Relaxed surfaces of Sr3MgZrO6 (R-3c)

Miller indices refer to the conventional cell with roughly a = 9.8 Å, c = 11.3 Å. A slab's termination, or an adsorbate's site, needn't be the most stable one. Unless it was free, the lattice is the bulk crystal's, which may come from another functional.

A (01-12) slab (6 Mg, 36 O, 18 Sr and 6 Zr atoms), relaxed in r2SCAN with the first 26 atoms held:
66
Lattice="6.8509 0 0 0 9.9358 0 0 0 30.1138" pbc="T T F"
O 6.679 1.627 12.404
O 3.254 3.341 12.404
O 2.333 5.96 13.006
O 5.758 8.944 13.006
Mg 0.827 0 13.558
Sr 4.253 1.432 13.558
Sr 0.827 3.536 13.558
Mg 4.253 4.968 13.558
O 6.173 5.96 14.111
O 2.748 8.944 14.111
O 1.827 1.627 14.712
O 5.252 3.341 14.712
Sr 1.689 6.736 15.233
Sr 5.114 8.168 15.233
O 3.814 5.603 15.651
O 0.389 9.301 15.651
Zr 2.363 0 15.91
Zr 5.789 4.968 15.91
O 4.338 0.635 16.169
O 0.912 4.333 16.169
Sr 6.463 1.768 16.588
Sr 3.038 3.2 16.588
O 6.325 6.595 17.108
O 2.899 8.309 17.108
O 1.978 0.992 17.71
O 5.404 3.976 17.71
O 6.784 6.142 8.225
O 3.358 8.762 8.225
Sr 4.503 6.611 8.689
Sr 1.077 8.293 8.689
Mg 1.224 5.068 9.05
Mg 4.649 9.836 9.05
O 6.491 0.946 9.373
O 3.066 4.022 9.373
O 2.159 6.615 10.121
O 5.585 8.289 10.121
Sr 1.951 1.828 10.483
Sr 5.377 3.14 10.483
O 4.172 0.762 10.874
O 0.746 4.206 10.874
Zr 2.774 4.974 11.222
Zr 6.2 9.93 11.222
O 4.723 5.507 11.483
O 1.298 9.396 11.483
Sr 6.795 6.69 11.823
Sr 3.369 8.214 11.823
Mg 4.03 0.021 18.158
Mg 0.604 4.947 18.158
Sr 3.898 6.398 18.297
Sr 0.472 8.506 18.297
O 5.715 1.029 18.865
O 2.289 3.939 18.865
O 1.48 6.518 19.24
O 4.906 8.386 19.24
Sr 1.265 1.822 19.867
Sr 4.691 3.146 19.867
O 3.533 0.863 20.669
O 0.107 4.104 20.669
Zr 1.802 5.26 20.737
Zr 5.227 9.644 20.737
O 3.801 5.162 20.967
O 0.376 9.742 20.967
Sr 5.641 6.245 21.984
Sr 2.216 8.659 21.984
O 1.195 6.508 22.169
O 4.62 8.396 22.169

A (11-20) slab (6 Mg, 36 O, 18 Sr and 6 Zr atoms), relaxed in r2SCAN:
66
Lattice="6.8509 0 0 -0.7082 9.4083 0 0 0 28.8721" pbc="T T F"
Sr 0.756 0.649 7.93
Sr 2.315 4.055 7.93
O 0.048 6.077 7.94
O 2.315 8.035 7.94
Sr 4.607 7.056 8.282
O 3.009 1.869 8.583
O 0.063 2.835 8.583
O 5.516 0.106 8.84
O 4.406 4.598 8.84
Zr 6.418 4.725 9.364
Mg 1.182 7.056 9.389
Zr 2.796 9.387 9.364
Mg 4.961 2.352 9.553
O 1.582 4.965 10.061
O 0.781 9.148 10.061
O 6.045 6.469 10.512
O 3.17 7.644 10.512
Sr 1.536 2.352 10.925
O 4.06 1.151 11.064
O 5.863 3.554 11.064
Sr 3.742 5.39 11.286
Sr 5.472 8.723 11.286
Sr 0.293 5.391 12.623
Sr 2.07 8.721 12.623
O 0.517 1.212 12.805
O 2.554 3.492 12.805
Sr 4.961 2.352 13.012
O 2.661 6.493 13.446
O -0.298 7.62 13.446
O 5.04 4.997 13.805
O 4.174 9.115 13.805
Zr 0 0 14.436
Mg 1.536 2.352 14.438
Zr 3.071 4.704 14.436
Mg 4.607 7.056 14.434
O 1.969 0.293 15.067
O 1.102 4.411 15.067
O 6.441 1.789 15.426
O 3.482 2.916 15.426
Sr 1.182 7.056 15.86
O 3.589 5.916 16.067
O 5.625 8.196 16.067
Sr 4.073 0.687 16.249
Sr 5.85 4.017 16.249
Sr 0.671 0.686 17.586
Sr 2.401 4.019 17.586
O 0.28 5.855 17.809
O 2.083 8.258 17.809
Sr 4.607 7.056 17.947
O 2.973 1.765 18.36
O 0.098 2.94 18.36
O 5.362 0.26 18.811
O 4.56 4.444 18.811
Mg 1.182 7.056 19.319
Zr 3.347 0.021 19.508
Mg 4.961 2.352 19.483
Zr -0.276 4.683 19.508
O 1.736 4.81 20.032
O 0.627 9.302 20.032
O 6.08 6.573 20.289
O 3.134 7.539 20.289
Sr 1.536 2.352 20.59
O 3.828 1.373 20.932
O 6.094 3.331 20.932
Sr 3.828 5.353 20.942
Sr 5.386 8.759 20.942

A (10-11) slab (4 Mg, 24 O, 12 Sr and 4 Zr atoms), relaxed in r2SCAN with the first 16 atoms held:
44
Lattice="6.8509 0 0 -0.3541 6.8417 0 0 0 28.3592" pbc="T T F"
Zr 5.789 6.096 11.839
O 5.252 4.091 12.088
O 0.912 5.813 12.464
Sr 4.253 1.911 12.563
O 1.827 2.846 13.267
Mg 0.827 0.871 13.547
Sr 3.038 5.278 13.547
O 5.404 6.613 13.828
Sr 6.463 4.239 14.532
O 2.748 0.531 14.63
O 4.338 3.128 15.007
Zr 2.363 2.489 15.255
O 0.389 1.849 15.504
O 1.978 4.446 15.88
Sr 5.114 0.739 15.979
O 5.819 5.206 16.683
Sr -0.034 4.454 7.925
O 3.448 0.855 8.107
O 0.77 2.311 8.497
O 4.716 3.528 8.462
Zr 2.814 2.65 8.556
Sr 5.559 1.212 9.196
O 2.205 4.652 9.186
O 6.13 5.753 9.763
Mg 4.156 4.765 9.939
Sr 1.705 6.832 10.102
O 3.045 2.303 10.486
Sr 0.861 3.428 11.161
O 3.814 6.372 11.228
O 6.652 1.27 11.599
Mg 3.914 4.171 16.911
Sr 1.29 6.566 16.928
O 2.876 2.127 17.22
Sr 0.423 3.058 17.853
O 3.445 5.98 18.07
O 6.282 0.924 18.203
Zr 5.419 5.691 18.792
O 4.751 3.759 18.961
Sr 3.88 1.486 19.312
O 0.628 5.717 19.313
Mg 0.356 0.797 20.021
O 1.594 2.316 20.021
Sr 2.55 4.608 20.111
O 5.043 6.705 20.5
